Relaxed crystal structures

AlTiTaO6 (P21212), relaxed in r2SCAN:
{"group": "P2_12_12", "cell": {"a": 4.49, "b": 4.801, "c": 8.422}, "sites": [["Al", "2a", 0, 0, 0.7547], ["Ta", "2a", 0, 0, 0.11], ["Ti", "2b", 0, 0.5, 0.5496], ["O", "4c", 0.2756, 0.3291, 0.0839], ["O", "4c", 0.2365, 0.324, 0.7424], ["O", "4c", 0.2725, 0.3335, 0.4113]]}

AlTiTaO6 (Pnc2), relaxed in r2SCAN:
{"group": "Pnc2", "cell": {"a": 4.907, "b": 4.525, "c": 16.442}, "sites": [["Al", "2a", 0, 0, 0.054], ["Al", "2b", 0.5, 0, 0.2761], ["Ti", "2a", 0, 0, 0.3853], ["Ti", "2b", 0.5, 0, 0.6094], ["Ta", "2a", 0, 0, 0.7182], ["Ta", "2b", 0.5, 0, 0.9441], ["O", "4c", 0.1685, 0.2689, 0.1239], ["O", "4c", 0.1618, 0.2708, 0.4599], ["O", "4c", 0.177, 0.2768, 0.7923], ["O", "4c", 0.3349, 0.7335, 0.2049], ["O", "4c", 0.3243, 0.7248, 0.538], ["O", "4c", 0.334, 0.7246, 0.8686]]}

HfTiSiO6 (P21212), relaxed in r2SCAN:
{"group": "P2_12_12", "cell": {"a": 4.604, "b": 4.758, "c": 8.299}, "sites": [["Si", "2a", 0, 0, 0.7543], ["Hf", "2a", 0, 0, 0.1125], ["Ti", "2b", 0, 0.5, 0.5524], ["O", "4c", 0.2863, 0.3456, 0.0961], ["O", "4c", 0.2156, 0.3047, 0.7331], ["O", "4c", 0.2796, 0.3377, 0.406]]}

TiTaBO6 (P-421m), relaxed in r2SCAN:
{"group": "P-42_1m", "cell": {"a": 4.395, "c": 8.464}, "sites": [["B", "2c", 0, 0.5, 0.8455], ["Ta", "2c", 0, 0.5, 0.1612], ["Ti", "2c", 0, 0.5, 0.5523], ["O", "4e", 0.1973, 0.6973, 0.9358], ["O", "4e", 0.3014, 0.8014, 0.6068], ["O", "4e", 0.2985, 0.7985, 0.2473]]}

AlTiTaO6 (P321), relaxed in r2SCAN:
{"group": "P321", "cell": {"a": 8.355, "c": 4.503}, "sites": [["Al", "1a", 0, 0, 0], ["Al", "2d", "1/3", "2/3", 0.4959], ["Ta", "3e", 0.3683, 0, 0], ["Ti", "3f", 0.707, 0, 0.5], ["O", "6g", 0.1148, 0.8967, 0.7731], ["O", "6g", 0.4313, 0.5484, 0.7321], ["O", "6g", 0.2267, 0.7811, 0.2704]]}

AlTiTaO6 (P321), relaxed in HSE06:
{"group": "P321", "cell": {"a": 8.339, "c": 4.497}, "sites": [["Al", "1a", 0, 0, 0], ["Al", "2d", "1/3", "2/3", 0.4962], ["Ta", "3e", 0.3681, 0, 0], ["Ti", "3f", 0.7068, 0, 0.5], ["O", "6g", 0.1147, 0.896, 0.7731], ["O", "6g", 0.4315, 0.5479, 0.7325], ["O", "6g", 0.2264, 0.7815, 0.2713]]}
